Relaxed structures from a DFT study of ZnEt2 adsorbed on hydroxylated β-Ga2O3(010), with 5.8 terminal OH and 5.8 bridging OH per nm²

They can include metastable forms and reference structures, such as a clean host or a free molecule. Learned potentials proposed many of the starting structures, and made any amorphous part.

A slab (C4Ga48H42O88Zn), relaxed in r2SCAN+rVV10 with the first 64 atoms held:
183
Lattice="11.595 0 0 -2.9132 11.8541 0 0 0 36" pbc="T T F"
H 0.086 2.013 5
H 5.877 2.017 5.003
H 3.481 5.823 5.08
H 9.279 5.826 5.08
H 0.776 6.104 5.14
H 6.575 6.106 5.142
H 3.143 9.469 5.338
H 8.938 9.467 5.337
O 2.661 6.245 5.365
O 8.458 6.245 5.366
O -0.102 5.953 5.536
O 5.697 5.956 5.538
O 2.764 10.25 5.752
O 8.56 10.249 5.751
O -0.211 1.915 5.909
O 5.583 1.913 5.912
H -0.789 7.461 6.334
H 5.008 7.463 6.335
H 4.661 0.448 6.402
H 10.461 0.448 6.402
H -1.98 11.414 6.382
H 3.818 11.414 6.382
H 4.384 3.201 6.571
H 10.173 3.206 6.567
Ga 0.117 4.928 7.009
Ga 5.914 4.929 7.009
Ga 2.827 6.977 6.999
Ga 8.624 6.977 7
O 1.466 0.061 7.066
O 7.263 0.061 7.067
O -1.32 7.886 7.054
O 4.476 7.888 7.054
O 1.3 11.826 7.138
O 7.098 11.827 7.137
O 1.547 3.789 7.156
O 7.344 3.789 7.156
O 4.306 3.982 7.152
O 10.102 3.982 7.155
O 1.374 8.075 7.207
O 7.172 8.075 7.207
Ga 1.709 9.922 7.244
Ga 7.506 9.922 7.244
Ga 1.116 1.959 7.26
Ga 6.912 1.959 7.261
Ga 2.921 4.041 8.534
Ga 8.717 4.042 8.535
Ga 4.236 1.048 8.644
Ga 10.034 1.049 8.644
O 2.686 2.036 8.598
O 8.483 2.036 8.598
O 0.06 5.902 8.586
O 5.857 5.903 8.587
O 2.857 5.961 8.554
O 8.654 5.961 8.554
Ga -0.029 7.827 8.558
Ga 5.768 7.827 8.558
O 0.17 9.835 8.603
O 5.967 9.835 8.604
Ga -1.381 10.825 8.586
Ga 4.416 10.825 8.587
O 2.834 9.941 8.747
O 8.632 9.941 8.747
O 0.025 1.931 8.768
O 5.823 1.93 8.769
O 4.152 3.977 10.047
O -1.291 7.879 10.042
O 4.505 7.882 10.039
O 1.542 3.847 10.136
O 7.338 3.85 10.133
O 9.947 3.983 10.051
Ga -0.034 4.84 10.073
Ga 5.761 4.843 10.074
Ga 2.898 7.004 10.067
Ga 8.697 7.002 10.074
O 1.329 8.013 10.138
O 7.129 8.013 10.141
O 4.277 0.046 10.187
O 10.073 0.049 10.188
Ga 1.327 1.87 10.222
Ga 7.126 1.873 10.217
Ga 1.546 9.989 10.211
Ga 7.349 9.993 10.214
O -1.402 11.815 10.156
O 4.393 11.817 10.153
Ga 2.989 4.038 11.565
Ga 8.782 4.05 11.569
O 0.05 5.898 11.579
O 5.841 5.9 11.581
O 2.82 5.957 11.582
O 8.61 5.967 11.597
Ga -0.129 7.817 11.572
Ga 5.676 7.817 11.562
O 0.089 9.804 11.646
O 5.894 9.8 11.646
Ga 4.349 1.059 11.73
Ga 10.152 1.067 11.73
O 0.176 1.92 11.748
O 5.961 1.931 11.746
O 2.775 2.055 11.657
O 8.573 2.061 11.651
O 2.706 9.936 11.742
O 8.505 9.944 11.749
Ga -1.479 10.816 11.714
Ga 4.321 10.803 11.698
O 4.289 3.984 13.008
O 10.081 4.006 13.014
O -1.416 7.851 13.026
O 4.385 7.869 13.011
Ga 0.075 4.888 13.101
Ga 5.87 4.877 13.1
Ga 2.799 6.982 13.105
Ga 8.598 6.96 13.145
O 1.238 7.952 13.149
Ga 7.215 1.903 13.231
O 1.631 3.898 13.182
O 7.434 3.908 13.158
O 7.043 7.955 13.174
Ga 1.436 9.951 13.226
Ga 7.242 9.97 13.237
O 4.374 11.827 13.236
O 4.283 0.027 13.254
O 10.068 0.04 13.253
Ga 1.424 1.891 13.264
O -1.425 11.825 13.268
Ga 3.19 4.004 14.526
Ga 8.992 4 14.536
Ga -0.309 7.848 14.55
Ga 5.508 7.854 14.517
O 2.83 2.156 14.622
O 8.577 2.16 14.622
O 2.826 5.903 14.616
O 0.096 5.959 14.615
O 5.883 5.954 14.607
O 0.046 9.692 14.592
O 5.83 9.71 14.597
O 0.046 1.956 14.664
O 5.889 1.974 14.742
O 8.636 5.888 14.677
O 2.748 9.866 14.745
O 8.531 9.912 14.747
Ga 4.251 1.021 14.819
Ga 10.017 1.038 14.815
Ga -1.402 10.799 14.816
Ga 4.381 10.81 14.782
H -0.028 2.745 15.236
H -0.347 5.468 15.348
H 5.403 5.473 15.326
H 3.318 6.384 15.327
H 9.147 6.404 15.372
H 6.461 1.629 15.46
H 2.197 10.271 15.456
H 7.996 10.317 15.471
O 10.34 4.027 15.857
O 4.286 4.289 16.01
O -1.409 7.516 16.005
O 4.442 7.554 16.017
H 4.81 3.527 16.274
H 3.907 8.301 16.305
O 1.535 11.839 16.29
O 4.39 11.818 16.291
O 7.277 11.85 16.278
O -1.205 11.532 16.444
H 6.955 4.279 16.457
H -1.753 8.282 16.473
H 1.839 7.567 16.563
H 0.921 0.15 16.738
H 0.652 11.695 16.679
H 6.415 11.738 16.706
H 10.042 4.05 16.771
H 3.54 11.733 16.751
C 7.022 4.413 17.545
H 6.835 6.559 17.487
H 1.962 5.294 17.615
C 1.814 7.447 17.654
H 8.09 4.378 17.806
Zn 4.405 5.916 17.766
H 0.759 7.507 17.941
H 6.57 3.526 18
C 6.354 5.715 18
C 2.478 6.136 18.097
H 2.309 8.326 18.081
H 6.578 5.864 19.062
H 2.297 6.001 19.169

A slab (C4Ga48H42O88Zn), relaxed in r2SCAN+rVV10 with the first 64 atoms held:
183
Lattice="11.595 0 0 -2.9132 11.8541 0 0 0 36" pbc="T T F"
H 0.086 2.013 5
H 5.877 2.017 5.003
H 3.481 5.823 5.08
H 9.279 5.826 5.08
H 0.776 6.104 5.14
H 6.575 6.106 5.142
H 3.143 9.469 5.338
H 8.938 9.467 5.337
O 2.661 6.245 5.365
O 8.458 6.245 5.366
O -0.102 5.953 5.536
O 5.697 5.956 5.538
O 2.764 10.25 5.752
O 8.56 10.249 5.751
O -0.211 1.915 5.909
O 5.583 1.913 5.912
H -0.789 7.461 6.334
H 5.008 7.463 6.335
H 4.661 0.448 6.402
H 10.461 0.448 6.402
H -1.98 11.414 6.382
H 3.818 11.414 6.382
H 4.384 3.201 6.571
H 10.173 3.206 6.567
Ga 0.117 4.928 7.009
Ga 5.914 4.929 7.009
Ga 2.827 6.977 6.999
Ga 8.624 6.977 7
O 1.466 0.061 7.066
O 7.263 0.061 7.067
O -1.32 7.886 7.054
O 4.476 7.888 7.054
O 1.3 11.826 7.138
O 7.098 11.827 7.137
O 1.547 3.789 7.156
O 7.344 3.789 7.156
O 4.306 3.982 7.152
O 10.102 3.982 7.155
O 1.374 8.075 7.207
O 7.172 8.075 7.207
Ga 1.709 9.922 7.244
Ga 7.506 9.922 7.244
Ga 1.116 1.959 7.26
Ga 6.912 1.959 7.261
Ga 2.921 4.041 8.534
Ga 8.717 4.042 8.535
Ga 4.236 1.048 8.644
Ga 10.034 1.049 8.644
O 2.686 2.036 8.598
O 8.483 2.036 8.598
O 0.06 5.902 8.586
O 5.857 5.903 8.587
O 2.857 5.961 8.554
O 8.654 5.961 8.554
Ga -0.029 7.827 8.558
Ga 5.768 7.827 8.558
O 0.17 9.835 8.603
O 5.967 9.835 8.604
Ga -1.381 10.825 8.586
Ga 4.416 10.825 8.587
O 2.834 9.941 8.747
O 8.632 9.941 8.747
O 0.025 1.931 8.768
O 5.823 1.93 8.769
O 4.151 3.977 10.047
O -1.292 7.878 10.041
O 4.506 7.882 10.041
O 1.543 3.847 10.136
O 7.338 3.849 10.134
O 9.946 3.982 10.05
Ga -0.034 4.839 10.071
Ga 5.761 4.842 10.072
Ga 2.899 7.002 10.07
Ga 8.696 7.001 10.075
O 1.33 8.011 10.138
O 7.129 8.014 10.141
O 4.278 0.046 10.187
O 10.073 0.048 10.188
Ga 1.328 1.869 10.222
Ga 7.127 1.873 10.217
Ga 1.547 9.989 10.21
Ga 7.35 9.992 10.214
O -1.401 11.814 10.156
O 4.394 11.818 10.153
Ga 2.989 4.039 11.566
Ga 8.783 4.048 11.568
O 0.05 5.896 11.576
O 5.842 5.902 11.576
O 2.821 5.958 11.588
O 8.61 5.966 11.598
Ga -0.127 7.815 11.569
Ga 5.675 7.818 11.566
O 0.091 9.802 11.644
O 5.894 9.799 11.648
Ga 4.351 1.06 11.73
Ga 10.154 1.065 11.731
O 0.176 1.921 11.749
O 5.963 1.929 11.749
O 2.776 2.055 11.656
O 8.574 2.059 11.65
O 2.708 9.935 11.74
O 8.506 9.944 11.749
Ga -1.477 10.815 11.713
Ga 4.321 10.803 11.697
O 4.291 3.984 13.004
O 10.081 4.003 13.01
O -1.415 7.852 13.022
O 4.386 7.866 13.02
Ga 0.077 4.883 13.096
Ga 5.872 4.878 13.092
Ga 2.802 6.975 13.118
Ga 8.598 6.961 13.146
O 1.242 7.95 13.148
Ga 7.219 1.901 13.231
O 1.636 3.9 13.183
O 7.435 3.906 13.16
O 7.046 7.959 13.173
Ga 1.438 9.951 13.222
Ga 7.243 9.966 13.238
O 4.376 11.825 13.237
O 4.285 0.028 13.253
O 10.069 0.036 13.254
Ga 1.428 1.892 13.264
O -1.423 11.825 13.266
Ga 3.198 4.004 14.53
Ga 8.994 3.997 14.536
Ga -0.303 7.848 14.537
Ga 5.507 7.85 14.528
O 2.835 2.156 14.62
O 8.582 2.156 14.618
O 2.847 5.903 14.638
O 0.107 5.96 14.603
O 5.906 5.959 14.594
O 0.047 9.693 14.586
O 5.83 9.704 14.609
O 0.055 1.951 14.666
O 8.653 5.891 14.678
O 2.745 9.867 14.743
O 8.534 9.909 14.748
Ga 4.25 1.016 14.821
Ga 10.024 1.037 14.814
O 5.897 1.96 14.757
Ga -1.401 10.799 14.813
Ga 4.379 10.804 14.78
H -0.021 2.743 15.235
H -0.324 5.466 15.342
H 5.432 5.47 15.312
H 3.34 6.395 15.348
H 9.171 6.397 15.373
H 2.194 10.282 15.449
H 6.471 1.584 15.459
H 8 10.312 15.473
O 10.357 4.02 15.837
H 4.997 3.482 16.046
O 4.39 4.227 15.957
O -1.361 7.515 16.021
O 4.463 7.504 16.038
O 1.532 11.825 16.287
O 4.382 11.822 16.285
O 7.279 11.849 16.279
H 7.074 4.191 16.365
H 4.029 8.26 16.444
O -1.201 11.528 16.442
H -1.705 8.282 16.487
H 1.656 4.599 16.566
H 0.934 0.164 16.732
H 0.647 11.686 16.675
H 3.535 11.73 16.748
H 6.416 11.741 16.706
H 10.081 4.031 16.757
C 7.132 4.235 17.462
H 6.895 6.376 17.547
H 8.196 4.19 17.73
C 1.68 4.65 17.663
H 2.2 6.74 17.737
H 6.686 3.307 17.835
Zn 4.488 5.607 17.791
H 2.021 3.673 18.017
H 0.635 4.767 17.976
C 6.442 5.489 18.008
C 2.57 5.795 18.157
H 6.669 5.573 19.076
H 2.438 5.898 19.24

A slab (C4Ga48H42O88Zn), relaxed in r2SCAN+rVV10 with the first 64 atoms held:
183
Lattice="11.595 0 0 -2.9132 11.8541 0 0 0 36" pbc="T T F"
H 0.086 2.013 5
H 5.877 2.017 5.003
H 3.481 5.823 5.08
H 9.279 5.826 5.08
H 0.776 6.104 5.14
H 6.575 6.106 5.142
H 3.143 9.469 5.338
H 8.938 9.467 5.337
O 2.661 6.245 5.365
O 8.458 6.245 5.366
O -0.102 5.953 5.536
O 5.697 5.956 5.538
O 2.764 10.25 5.752
O 8.56 10.249 5.751
O -0.211 1.915 5.909
O 5.583 1.913 5.912
H -0.789 7.461 6.334
H 5.008 7.463 6.335
H 4.661 0.448 6.402
H 10.461 0.448 6.402
H -1.98 11.414 6.382
H 3.818 11.414 6.382
H 4.384 3.201 6.571
H 10.173 3.206 6.567
Ga 0.117 4.928 7.009
Ga 5.914 4.929 7.009
Ga 2.827 6.977 6.999
Ga 8.624 6.977 7
O 1.466 0.061 7.066
O 7.263 0.061 7.067
O -1.32 7.886 7.054
O 4.476 7.888 7.054
O 1.3 11.826 7.138
O 7.098 11.827 7.137
O 1.547 3.789 7.156
O 7.344 3.789 7.156
O 4.306 3.982 7.152
O 10.102 3.982 7.155
O 1.374 8.075 7.207
O 7.172 8.075 7.207
Ga 1.709 9.922 7.244
Ga 7.506 9.922 7.244
Ga 1.116 1.959 7.26
Ga 6.912 1.959 7.261
Ga 2.921 4.041 8.534
Ga 8.717 4.042 8.535
Ga 4.236 1.048 8.644
Ga 10.034 1.049 8.644
O 2.686 2.036 8.598
O 8.483 2.036 8.598
O 0.06 5.902 8.586
O 5.857 5.903 8.587
O 2.857 5.961 8.554
O 8.654 5.961 8.554
Ga -0.029 7.827 8.558
Ga 5.768 7.827 8.558
O 0.17 9.835 8.603
O 5.967 9.835 8.604
Ga -1.381 10.825 8.586
Ga 4.416 10.825 8.587
O 2.834 9.941 8.747
O 8.632 9.941 8.747
O 0.025 1.931 8.768
O 5.823 1.93 8.769
O 4.151 3.982 10.049
O 9.947 3.978 10.046
O -1.292 7.882 10.042
O 4.505 7.877 10.043
O 7.339 3.846 10.132
O 1.544 3.851 10.134
Ga -0.036 4.837 10.068
Ga 5.764 4.84 10.07
Ga 2.897 7 10.077
Ga 8.696 7.003 10.075
O 1.331 8.014 10.14
O 7.127 8.012 10.14
O 4.273 0.047 10.188
O 10.075 0.045 10.186
Ga 1.331 1.873 10.214
Ga 7.127 1.868 10.22
Ga 1.553 9.991 10.213
Ga 7.344 9.989 10.213
O -1.401 11.818 10.151
O 4.397 11.813 10.158
Ga 2.988 4.048 11.565
Ga 8.782 4.043 11.562
O 0.052 5.903 11.567
O 5.845 5.899 11.575
O 2.814 5.965 11.604
O 8.615 5.96 11.593
Ga -0.126 7.818 11.57
Ga 5.67 7.816 11.571
O 5.889 9.797 11.65
Ga 4.353 1.062 11.733
Ga 10.153 1.063 11.727
O 0.168 1.934 11.73
O 5.97 1.917 11.743
O 2.777 2.063 11.656
O 8.575 2.057 11.656
O 0.09 9.8 11.653
O 2.708 9.943 11.746
O 8.504 9.936 11.745
Ga -1.48 10.808 11.697
Ga 4.322 10.813 11.715
O 4.285 4 13.01
O 10.095 4.005 12.995
O -1.416 7.846 13.023
O 4.392 7.843 13.031
Ga 0.083 4.899 13.088
Ga 5.876 4.88 13.09
Ga 8.6 6.945 13.146
O 10.069 0.03 13.248
Ga 1.407 1.905 13.234
O 1.636 3.906 13.179
O 7.439 3.907 13.159
Ga 2.8 6.968 13.15
O 7.052 7.943 13.171
O 1.242 7.955 13.165
Ga 1.44 9.953 13.233
Ga 7.247 9.957 13.235
O -1.438 11.837 13.231
O 4.263 0.028 13.256
Ga 7.218 1.898 13.254
O 4.364 11.826 13.268
Ga 3.203 3.991 14.529
Ga 9.018 3.996 14.517
Ga 5.517 7.842 14.541
Ga -0.318 7.852 14.545
O 5.828 1.986 14.632
O 2.78 2.144 14.635
O 8.587 2.169 14.633
O 5.906 5.937 14.61
O 0.125 5.966 14.599
O 0.031 9.697 14.619
O 5.85 9.693 14.58
O 0.032 1.963 14.652
O 2.863 5.891 14.682
O 8.659 5.873 14.681
O 2.74 9.873 14.723
O 8.563 9.914 14.749
Ga 4.237 1.026 14.815
Ga 10.014 1.024 14.81
Ga -1.399 10.83 14.783
Ga 4.391 10.78 14.802
H 5.775 2.75 15.234
H -0.116 2.795 15.16
H -0.307 5.474 15.338
H 5.456 5.464 15.348
H 3.383 6.391 15.375
H 9.197 6.388 15.368
H 2.221 10.272 15.458
H 8.022 10.273 15.488
O 10.395 4.034 15.815
O 4.509 4.024 15.886
H 1.612 0.948 16.009
O -1.383 7.457 16.008
O 4.472 7.512 16.032
O 1.66 0.016 16.27
O 4.503 0.011 16.288
O 7.206 11.835 16.28
O 4.53 11.484 16.45
H -1.764 8.179 16.521
H 4.191 8.28 16.536
H 6.299 11.693 16.627
H 6.615 0.031 16.745
H 10.196 3.861 16.74
H 0.726 11.697 16.697
H 1.332 2.804 16.847
H 4.191 4.004 16.793
H 7.139 9.249 17.03
H -1.92 9.563 17.567
C 1.279 2.767 17.942
C 7.594 9.069 18.01
Zn -2.811 11.847 17.976
H 10.75 2.334 18.065
H 7.757 7.987 18.094
C 8.865 9.893 18.24
H 2.236 2.36 18.283
H 1.229 3.808 18.285
C 0.103 1.914 18.436
H 6.826 9.329 18.744
H -2.341 9.671 19.24
H 0.039 2.011 19.525

A slab (C4Ga48H42O88Zn), relaxed in r2SCAN+rVV10 with the first 64 atoms held:
183
Lattice="11.595 0 0 -2.9132 11.8541 0 0 0 36" pbc="T T F"
H 0.086 2.013 5
H 5.877 2.017 5.003
H 3.481 5.823 5.08
H 9.279 5.826 5.08
H 0.776 6.104 5.14
H 6.575 6.106 5.142
H 3.143 9.469 5.338
H 8.938 9.467 5.337
O 2.661 6.245 5.365
O 8.458 6.245 5.366
O -0.102 5.953 5.536
O 5.697 5.956 5.538
O 2.764 10.25 5.752
O 8.56 10.249 5.751
O -0.211 1.915 5.909
O 5.583 1.913 5.912
H -0.789 7.461 6.334
H 5.008 7.463 6.335
H 4.661 0.448 6.402
H 10.461 0.448 6.402
H -1.98 11.414 6.382
H 3.818 11.414 6.382
H 4.384 3.201 6.571
H 10.173 3.206 6.567
Ga 0.117 4.928 7.009
Ga 5.914 4.929 7.009
Ga 2.827 6.977 6.999
Ga 8.624 6.977 7
O 1.466 0.061 7.066
O 7.263 0.061 7.067
O -1.32 7.886 7.054
O 4.476 7.888 7.054
O 1.3 11.826 7.138
O 7.098 11.827 7.137
O 1.547 3.789 7.156
O 7.344 3.789 7.156
O 4.306 3.982 7.152
O 10.102 3.982 7.155
O 1.374 8.075 7.207
O 7.172 8.075 7.207
Ga 1.709 9.922 7.244
Ga 7.506 9.922 7.244
Ga 1.116 1.959 7.26
Ga 6.912 1.959 7.261
Ga 2.921 4.041 8.534
Ga 8.717 4.042 8.535
Ga 4.236 1.048 8.644
Ga 10.034 1.049 8.644
O 2.686 2.036 8.598
O 8.483 2.036 8.598
O 0.06 5.902 8.586
O 5.857 5.903 8.587
O 2.857 5.961 8.554
O 8.654 5.961 8.554
Ga -0.029 7.827 8.558
Ga 5.768 7.827 8.558
O 0.17 9.835 8.603
O 5.967 9.835 8.604
Ga -1.381 10.825 8.586
Ga 4.416 10.825 8.587
O 2.834 9.941 8.747
O 8.632 9.941 8.747
O 0.025 1.931 8.768
O 5.823 1.93 8.769
O -1.29 7.879 10.042
O 4.508 7.876 10.046
O 7.338 3.849 10.132
O 1.542 3.851 10.138
O 4.147 3.98 10.057
O 9.945 3.981 10.054
Ga -0.036 4.839 10.071
Ga 5.76 4.84 10.069
Ga 2.9 6.998 10.075
Ga 8.698 7.003 10.072
O 1.331 8.008 10.136
O 7.129 8.01 10.139
O 4.278 0.046 10.186
O 10.073 0.049 10.186
Ga 1.33 1.872 10.22
Ga 7.126 1.873 10.216
Ga 1.549 9.988 10.209
Ga 7.346 9.992 10.212
O -1.4 11.816 10.154
O 4.392 11.817 10.154
Ga 2.98 4.043 11.578
Ga 8.781 4.049 11.574
O 0.045 5.894 11.578
O 5.828 5.887 11.582
O 2.823 5.964 11.601
O 8.607 5.967 11.593
Ga -0.121 7.813 11.568
Ga 5.683 7.813 11.568
O 0.095 9.801 11.642
O 5.896 9.801 11.639
Ga 4.348 1.065 11.726
Ga 10.155 1.066 11.728
O 0.173 1.927 11.745
O 5.96 1.939 11.743
O 2.771 2.059 11.65
O 8.574 2.056 11.651
O 2.712 9.926 11.736
O 8.508 9.946 11.741
Ga -1.474 10.81 11.706
Ga 4.323 10.799 11.698
O 10.066 4.013 13.031
O -1.407 7.85 13.022
O 4.409 7.872 13.036
O 4.254 3.977 13.05
Ga 5.855 4.823 13.075
Ga 0.061 4.891 13.104
Ga 2.819 6.995 13.127
Ga 8.6 6.965 13.135
O 1.244 7.949 13.147
O 4.292 0.029 13.246
Ga 7.226 1.887 13.225
O 1.618 3.906 13.196
O 7.439 3.899 13.152
O 7.062 7.979 13.158
Ga 1.442 9.956 13.218
Ga 7.253 9.979 13.232
O 4.371 11.818 13.24
O 10.069 0.044 13.254
Ga 1.413 1.88 13.259
O -1.431 11.815 13.258
O 5.878 5.953 14.52
Ga -0.293 7.852 14.536
Ga 5.552 7.867 14.524
O 2.802 2.121 14.589
O 8.566 2.154 14.635
Ga 3.128 4.002 14.555
Ga 8.97 4.003 14.557
O 2.886 5.936 14.644
O 0.116 5.959 14.62
O 0.058 9.698 14.591
O 5.848 9.722 14.594
O 0.03 1.958 14.659
O 5.866 2.016 14.671
O 8.637 5.912 14.678
O 2.758 9.844 14.717
O 8.544 9.912 14.747
Ga 4.254 1.038 14.802
Ga 10.007 1.033 14.823
Ga -1.391 10.805 14.813
Ga 4.382 10.8 14.791
H -0.04 2.747 15.23
H -0.336 5.477 15.352
H 6.126 5.57 15.383
H 3.397 6.361 15.368
H 9.173 6.417 15.361
H 6.393 1.895 15.478
H 2.216 10.198 15.454
H 8.008 10.32 15.468
O 10.324 4.038 15.872
H 6.905 4.158 15.953
O -1.362 7.523 16.017
O 4.72 7.459 16.131
O 4.474 0.052 16.302
O 3.824 4.079 16.265
O 7.287 11.85 16.288
O -1.201 11.539 16.443
O 4.44 11.693 16.357
H -1.717 8.298 16.461
H 0.909 0.13 16.736
H 4.497 8.186 16.721
H 0.68 11.739 16.686
H 6.421 11.715 16.705
H 3.553 11.768 16.741
H 3.579 3.301 16.775
H 10.019 4.059 16.784
C 6.848 4.485 17.007
H 7.726 5.115 17.192
Zn 5.125 5.384 17.541
H 2.443 7.062 17.527
H 7.788 2.583 17.64
H 6.032 2.577 17.713
C 6.915 3.209 17.863
H 2.01 5.407 17.893
C 2.445 6.312 18.325
H 6.947 3.445 18.929
C 3.856 6.058 18.87
H 1.755 6.67 19.097
H 4.254 6.979 19.311
H 3.799 5.347 19.702

The free adsorbate (C4H10Zn), relaxed in r2SCAN+rVV10:
15
C4H10Zn
Zn 0.005 0.001 0.246
C 2.471 -1.485 -0.265
C 1.931 -0.127 0.2
H 3.565 -1.508 -0.275
H 2.141 -2.298 0.386
H 2.137 -1.732 -1.275
H 2.314 0.668 -0.45
H 2.314 0.104 1.2
C -2.481 1.484 -0.165
C -1.921 0.129 0.286
H -2.193 1.722 -1.191
H -3.574 1.507 -0.126
H -2.121 2.301 0.464
H -2.258 -0.094 1.304
H -2.332 -0.671 -0.34
